Relaxed crystal structures

NiSn2 (Fm-3m), relaxed in PBEsol:
{"group": "Fm-3m", "cell": {"a": 6.195}, "sites": [["Ni", "4a", 0, 0, 0], ["Sn", "8c", 0.25, 0.25, 0.25]]}
